Relaxed structures from a DFT study of Al(acac)Cl2 adsorbed on Al/Ir-terminated IrAl(110)

They can include metastable forms and reference structures, such as a clean host or a free molecule. Learned potentials proposed many of the starting structures, and made any amorphous part.

A slab (Al57C5Cl2H7Ir56O2), relaxed in rev-vdW-DF2 with the first 56 atoms held:
129
Lattice="14.7277 0 0 -4.9092 12.1497 0 0 0 25" pbc="T T F"
Al 3.682 0 6
Al 11.046 0 6
Ir 1.227 0.868 6
Ir 8.591 0.868 6
Al 6.137 1.736 6
Al 13.5 1.736 6
Ir 3.682 2.603 6
Ir 11.046 2.603 6
Al 1.227 3.471 6
Al 8.591 3.471 6
Ir -1.227 4.339 6
Ir 6.137 4.339 6
Al 3.682 5.207 6
Al 11.046 5.207 6
Ir 1.227 6.075 6
Ir 8.591 6.075 6
Al -1.227 6.943 6
Al 6.137 6.943 6
Ir 3.682 7.811 6
Ir 11.046 7.811 6
Al 1.227 8.678 6
Al 8.591 8.678 6
Ir -1.227 9.546 6
Ir 6.137 9.546 6
Al -3.682 10.414 6
Al 3.682 10.414 6
Ir 1.227 11.282 6
Ir 8.591 11.282 6
Al 0 0 8.126
Al 7.364 0 8.126
Ir 4.909 0.868 8.126
Ir 12.273 0.868 8.126
Al 2.455 1.736 8.126
Al 9.819 1.736 8.126
Ir 0 2.603 8.126
Ir 7.364 2.603 8.126
Al 4.909 3.471 8.126
Al 12.273 3.471 8.126
Ir 2.455 4.339 8.126
Ir 9.819 4.339 8.126
Al 0 5.207 8.126
Al 7.364 5.207 8.126
Ir -2.455 6.075 8.126
Ir 4.909 6.075 8.126
Al 2.455 6.943 8.126
Al 9.819 6.943 8.126
Ir 0 7.811 8.126
Ir 7.364 7.811 8.126
Al -2.455 8.678 8.126
Al 4.909 8.678 8.126
Ir 2.455 9.546 8.126
Ir 9.819 9.546 8.126
Al 0 10.414 8.126
Al 7.364 10.414 8.126
Ir -2.455 11.282 8.126
Ir 4.909 11.282 8.126
Ir 1.224 0.866 10.189
Al 13.504 1.744 10.247
Ir 3.668 2.614 10.177
Ir 11.038 2.596 10.205
Ir -1.229 4.34 10.193
Ir 6.144 4.332 10.193
Ir 1.227 6.08 10.198
Ir 8.602 6.067 10.186
Ir 3.655 7.837 10.206
Ir 11.053 7.808 10.19
Ir -1.216 9.537 10.196
Ir 6.126 9.57 10.197
Ir 1.243 11.271 10.221
Ir 8.596 11.28 10.191
Al -1.247 12.136 10.229
Al 11.048 0.008 10.277
Ir 8.601 0.856 10.293
Al 6.128 1.738 10.269
Al 1.221 3.474 10.267
Al 8.601 3.465 10.282
Al 3.675 5.215 10.254
Al 11.055 5.206 10.263
Al -1.222 6.941 10.261
Al 6.136 6.944 10.256
Al 1.236 8.682 10.302
Al 8.601 8.674 10.256
Al -3.675 10.411 10.261
Al 3.696 10.427 10.314
Ir 4.787 0.863 12.22
Ir 12.31 0.889 12.246
Ir -0.011 2.598 12.268
Ir 7.341 2.63 12.309
Ir 9.86 4.34 12.275
Ir 2.439 4.351 12.271
Ir 4.909 6.037 12.261
Ir -2.437 6.078 12.273
Ir -0.003 7.791 12.284
Ir 7.407 7.785 12.26
Ir 9.854 9.53 12.266
Ir -2.452 11.277 12.268
Al 4.848 3.455 12.427
Al 7.386 5.239 12.433
Al 4.971 8.565 12.419
Ir 2.568 9.591 12.413
Al 7.474 10.37 12.447
Al 7.206 0.05 12.469
Al 2.395 1.743 12.535
Al 12.287 3.483 12.524
Al -0.008 5.184 12.526
Al 9.857 6.938 12.52
Al 2.461 6.952 12.509
Al -2.445 8.676 12.526
Al -0.017 10.374 12.453
Ir 5.099 11.128 12.461
Al -4.879 12.143 12.504
Al 9.825 1.729 12.686
O 2.235 11.911 14.343
C 2.813 10.537 14.363
O 9.506 1.066 14.521
C 4.304 10.689 14.473
C 5.144 11.869 14.492
Cl 6.981 2.948 14.905
H 4.78 9.816 14.937
H 12.047 0.421 14.954
Al 7.91 1.05 15.347
H 6.866 10.84 15.318
C 6.404 11.838 15.325
H 1.1 9.662 15.351
H 2.605 8.738 15.537
C 2.183 9.752 15.501
H 6.146 12.101 16.366
H 2.371 10.249 16.468
Cl 8.056 0.638 17.406

A slab (Al57C5Cl2H7Ir56O2), relaxed in rev-vdW-DF2 with the first 56 atoms held:
129
Lattice="14.7277 0 0 -4.9092 12.1497 0 0 0 25" pbc="T T F"
Al 3.682 0 6
Al 11.046 0 6
Ir 1.227 0.868 6
Ir 8.591 0.868 6
Al 6.137 1.736 6
Al 13.5 1.736 6
Ir 3.682 2.603 6
Ir 11.046 2.603 6
Al 1.227 3.471 6
Al 8.591 3.471 6
Ir -1.227 4.339 6
Ir 6.137 4.339 6
Al 3.682 5.207 6
Al 11.046 5.207 6
Ir 1.227 6.075 6
Ir 8.591 6.075 6
Al -1.227 6.943 6
Al 6.137 6.943 6
Ir 3.682 7.811 6
Ir 11.046 7.811 6
Al 1.227 8.678 6
Al 8.591 8.678 6
Ir -1.227 9.546 6
Ir 6.137 9.546 6
Al -3.682 10.414 6
Al 3.682 10.414 6
Ir 1.227 11.282 6
Ir 8.591 11.282 6
Al 0 0 8.126
Al 7.364 0 8.126
Ir 4.909 0.868 8.126
Ir 12.273 0.868 8.126
Al 2.455 1.736 8.126
Al 9.819 1.736 8.126
Ir 0 2.603 8.126
Ir 7.364 2.603 8.126
Al 4.909 3.471 8.126
Al 12.273 3.471 8.126
Ir 2.455 4.339 8.126
Ir 9.819 4.339 8.126
Al 0 5.207 8.126
Al 7.364 5.207 8.126
Ir -2.455 6.075 8.126
Ir 4.909 6.075 8.126
Al 2.455 6.943 8.126
Al 9.819 6.943 8.126
Ir 0 7.811 8.126
Ir 7.364 7.811 8.126
Al -2.455 8.678 8.126
Al 4.909 8.678 8.126
Ir 2.455 9.546 8.126
Ir 9.819 9.546 8.126
Al 0 10.414 8.126
Al 7.364 10.414 8.126
Ir -2.455 11.282 8.126
Ir 4.909 11.282 8.126
Ir 1.228 0.87 10.19
Ir 8.587 0.88 10.244
Al 13.513 1.746 10.238
Ir 3.684 2.599 10.194
Ir 11.029 2.617 10.224
Ir -1.231 4.345 10.196
Ir 6.148 4.316 10.199
Ir 1.228 6.07 10.192
Ir 8.62 6.053 10.195
Ir 3.676 7.813 10.19
Ir 11.048 7.809 10.198
Ir -1.225 9.546 10.192
Ir 6.123 9.565 10.205
Ir 1.226 11.282 10.195
Ir 8.599 11.273 10.183
Al 11.048 0.005 10.283
Al 6.128 1.728 10.291
Al 1.228 3.471 10.269
Al 8.589 3.466 10.308
Al 3.679 5.205 10.257
Al 11.053 5.211 10.29
Al -1.226 6.945 10.262
Al 6.137 6.944 10.26
Al 1.22 8.672 10.262
Al 8.596 8.672 10.259
Al -3.678 10.414 10.268
Al 3.673 10.416 10.282
Al -1.233 12.144 10.255
Ir 12.363 0.878 12.235
Ir 4.864 0.841 12.273
Ir -0.003 2.601 12.271
Ir 2.455 4.34 12.27
Ir -2.437 6.095 12.281
Ir 4.889 6.062 12.262
Ir -0.007 7.8 12.273
Ir 7.362 7.837 12.262
Ir 2.419 9.522 12.27
Ir 9.833 9.536 12.273
Ir -2.446 11.286 12.271
Ir 4.906 11.273 12.336
Ir 7.364 2.634 12.406
Ir 9.738 4.334 12.399
Al 7.32 5.276 12.387
Al 4.89 8.633 12.445
Al 7.411 10.427 12.441
Al 2.41 12.148 12.439
Al 2.429 1.739 12.518
Al 9.909 1.707 12.543
Al 4.892 3.461 12.452
Al 12.287 3.509 12.455
Al 0.013 5.201 12.518
Al 2.433 6.93 12.522
Al 9.82 6.939 12.503
Al -2.441 8.698 12.521
Al -0.019 10.389 12.535
Al -4.866 12.143 12.528
O 10.054 2.123 14.391
C 9.456 3.5 14.375
C 7.95 3.34 14.49
H 7.458 4.304 14.687
Cl 5.079 11.091 14.902
C 7.28 2.291 15.199
H 5.258 1.581 15.332
H 5.397 3.37 15.257
H 11.157 4.389 15.388
C 10.069 4.304 15.51
H 9.645 5.318 15.519
C 5.858 2.45 15.641
Al 9.62 0.95 15.674
O 7.858 1.213 15.667
H 9.86 3.833 16.489
H 5.855 2.478 16.744
Cl 10.509 1.179 17.564

A slab (Al57C5Cl2H7Ir56O2), relaxed in rev-vdW-DF2 with the first 56 atoms held:
129
Lattice="14.7277 0 0 -4.9092 12.1497 0 0 0 25" pbc="T T F"
Al 3.682 0 6
Al 11.046 0 6
Ir 1.227 0.868 6
Ir 8.591 0.868 6
Al 6.137 1.736 6
Al 13.5 1.736 6
Ir 3.682 2.603 6
Ir 11.046 2.603 6
Al 1.227 3.471 6
Al 8.591 3.471 6
Ir -1.227 4.339 6
Ir 6.137 4.339 6
Al 3.682 5.207 6
Al 11.046 5.207 6
Ir 1.227 6.075 6
Ir 8.591 6.075 6
Al -1.227 6.943 6
Al 6.137 6.943 6
Ir 3.682 7.811 6
Ir 11.046 7.811 6
Al 1.227 8.678 6
Al 8.591 8.678 6
Ir -1.227 9.546 6
Ir 6.137 9.546 6
Al -3.682 10.414 6
Al 3.682 10.414 6
Ir 1.227 11.282 6
Ir 8.591 11.282 6
Al 0 0 8.126
Al 7.364 0 8.126
Ir 4.909 0.868 8.126
Ir 12.273 0.868 8.126
Al 2.455 1.736 8.126
Al 9.819 1.736 8.126
Ir 0 2.603 8.126
Ir 7.364 2.603 8.126
Al 4.909 3.471 8.126
Al 12.273 3.471 8.126
Ir 2.455 4.339 8.126
Ir 9.819 4.339 8.126
Al 0 5.207 8.126
Al 7.364 5.207 8.126
Ir -2.455 6.075 8.126
Ir 4.909 6.075 8.126
Al 2.455 6.943 8.126
Al 9.819 6.943 8.126
Ir 0 7.811 8.126
Ir 7.364 7.811 8.126
Al -2.455 8.678 8.126
Al 4.909 8.678 8.126
Ir 2.455 9.546 8.126
Ir 9.819 9.546 8.126
Al 0 10.414 8.126
Al 7.364 10.414 8.126
Ir -2.455 11.282 8.126
Ir 4.909 11.282 8.126
Ir 1.223 0.882 10.19
Ir 8.591 0.863 10.188
Ir 3.682 2.607 10.189
Ir -1.212 4.331 10.215
Ir 6.131 4.335 10.188
Ir 1.224 6.079 10.198
Ir 8.596 6.067 10.198
Ir 3.681 7.81 10.191
Ir 11.069 7.793 10.199
Ir -1.223 9.543 10.2
Ir 6.133 9.551 10.196
Ir 1.23 11.284 10.192
Ir 8.559 11.319 10.225
Al 6.129 1.729 10.254
Al 13.497 1.733 10.299
Ir 11.059 2.587 10.259
Al 1.244 3.484 10.263
Al 8.579 3.47 10.266
Al 3.684 5.213 10.256
Al 11.045 5.208 10.298
Al -1.22 6.947 10.269
Al 6.133 6.944 10.264
Al 1.228 8.682 10.268
Al 8.594 8.679 10.257
Al -3.679 10.404 10.261
Al 3.68 10.409 10.258
Al -1.225 12.144 10.265
Al 6.133 12.143 10.308
Ir 4.918 0.863 12.272
Ir 0.043 2.606 12.304
Ir 7.322 2.584 12.26
Ir 9.76 4.347 12.315
Ir 2.479 4.365 12.263
Ir 4.895 6.076 12.272
Ir -0.001 7.823 12.275
Ir 7.363 7.801 12.265
Ir 9.808 9.542 12.261
Ir 2.462 9.55 12.269
Ir 4.872 11.25 12.288
Ir -2.446 11.273 12.272
Al 2.514 1.727 12.441
Al 9.757 1.702 12.382
Al 12.33 3.501 12.43
Al 7.305 5.212 12.447
Ir 12.248 6.068 12.372
Al -4.87 12.091 12.382
Ir 12.31 0.884 12.49
Al 4.901 3.472 12.519
Al -0.001 5.24 12.479
Al 2.46 6.964 12.518
Al 9.824 6.988 12.463
Al -2.469 8.672 12.54
Al 4.902 8.652 12.529
Al 0.011 10.422 12.514
Al 7.34 10.379 12.469
Al 2.43 12.133 12.535
O 12.21 3.241 14.319
C 11.855 1.873 14.411
O 0.196 2.317 14.441
C 12.966 0.917 14.586
Al 11.798 5.059 14.606
H 9.735 2.15 14.894
Cl 9.567 4.822 14.906
C -0.508 1.505 15.084
H 12.67 0.03 15.155
H 10.409 0.545 15.307
C 10.629 1.62 15.258
H 10.823 2.003 16.276
C -0.098 1.171 16.484
Cl -2.077 5.578 16.49
H 0.067 0.084 16.566
H 0.818 1.708 16.753
H 13.823 1.427 17.19

A slab (Al57C5Cl2H7Ir56O2), relaxed in rev-vdW-DF2 with the first 56 atoms held:
129
Lattice="14.7277 0 0 -4.9092 12.1497 0 0 0 25" pbc="T T F"
Al 3.682 0 6
Al 11.046 0 6
Ir 1.227 0.868 6
Ir 8.591 0.868 6
Al 6.137 1.736 6
Al 13.5 1.736 6
Ir 3.682 2.603 6
Ir 11.046 2.603 6
Al 1.227 3.471 6
Al 8.591 3.471 6
Ir -1.227 4.339 6
Ir 6.137 4.339 6
Al 3.682 5.207 6
Al 11.046 5.207 6
Ir 1.227 6.075 6
Ir 8.591 6.075 6
Al -1.227 6.943 6
Al 6.137 6.943 6
Ir 3.682 7.811 6
Ir 11.046 7.811 6
Al 1.227 8.678 6
Al 8.591 8.678 6
Ir -1.227 9.546 6
Ir 6.137 9.546 6
Al -3.682 10.414 6
Al 3.682 10.414 6
Ir 1.227 11.282 6
Ir 8.591 11.282 6
Al 0 0 8.126
Al 7.364 0 8.126
Ir 4.909 0.868 8.126
Ir 12.273 0.868 8.126
Al 2.455 1.736 8.126
Al 9.819 1.736 8.126
Ir 0 2.603 8.126
Ir 7.364 2.603 8.126
Al 4.909 3.471 8.126
Al 12.273 3.471 8.126
Ir 2.455 4.339 8.126
Ir 9.819 4.339 8.126
Al 0 5.207 8.126
Al 7.364 5.207 8.126
Ir -2.455 6.075 8.126
Ir 4.909 6.075 8.126
Al 2.455 6.943 8.126
Al 9.819 6.943 8.126
Ir 0 7.811 8.126
Ir 7.364 7.811 8.126
Al -2.455 8.678 8.126
Al 4.909 8.678 8.126
Ir 2.455 9.546 8.126
Ir 9.819 9.546 8.126
Al 0 10.414 8.126
Al 7.364 10.414 8.126
Ir -2.455 11.282 8.126
Ir 4.909 11.282 8.126
Ir 1.226 0.867 10.192
Ir 8.568 0.909 10.25
Ir 3.68 2.598 10.191
Ir 11.042 2.606 10.227
Ir -1.227 4.335 10.207
Ir 6.162 4.294 10.23
Al 11.073 5.224 10.24
Ir 1.232 6.07 10.196
Ir 8.607 6.06 10.186
Ir 3.686 7.807 10.19
Ir 11.049 7.807 10.197
Ir -1.224 9.543 10.193
Ir 6.137 9.548 10.191
Ir 1.221 11.278 10.184
Ir 8.573 11.296 10.204
Al -1.238 12.141 10.248
Al 11.039 0.012 10.29
Al 6.128 1.726 10.294
Al 13.493 1.742 10.254
Al 1.241 3.477 10.262
Al 8.583 3.454 10.315
Al 3.687 5.209 10.261
Al -1.215 6.947 10.262
Al 6.142 6.942 10.258
Al 1.231 8.673 10.259
Al 8.591 8.676 10.259
Al -3.684 10.41 10.27
Al 3.684 10.411 10.251
Ir 0.042 2.593 12.235
Ir 4.856 0.82 12.267
Ir 12.395 0.809 12.31
Ir 2.464 4.357 12.281
Ir 9.864 4.365 12.291
Ir -2.421 6.091 12.262
Ir 4.926 6.062 12.267
Ir 0.022 7.813 12.27
Ir 7.365 7.821 12.266
Ir 2.461 9.524 12.261
Ir 9.825 9.513 12.27
Ir -2.43 11.271 12.273
Ir 4.882 11.284 12.261
Al 4.856 3.461 12.409
Al 7.406 5.246 12.393
Al 2.413 12.085 12.388
Al 2.452 1.734 12.525
Ir 7.322 2.55 12.482
Al 12.272 3.52 12.519
Al 0.028 5.22 12.496
Al 2.477 6.943 12.526
Al 9.816 6.933 12.515
Al -2.439 8.685 12.509
Al 4.909 8.664 12.504
Al 0.009 10.383 12.527
Al 7.359 10.395 12.494
Al -4.837 12.093 12.472
Al 9.861 1.733 12.676
Cl 12.505 2.061 14.435
C 8.004 1.82 14.523
O 9.357 2.176 14.647
C 6.933 2.791 14.707
Al 9.811 4.007 14.695
H 3.575 11.863 14.833
H 5.964 2.329 14.913
H 5.495 5.417 14.984
H 6.744 0.114 15.061
C 7.776 0.477 15.189
C 7.095 4.077 15.324
O 8.237 4.644 15.432
C 5.911 4.821 15.83
H 5.111 4.152 16.172
Cl 11.182 4.58 16.225
H 7.963 0.621 16.267
H 6.21 5.523 16.617
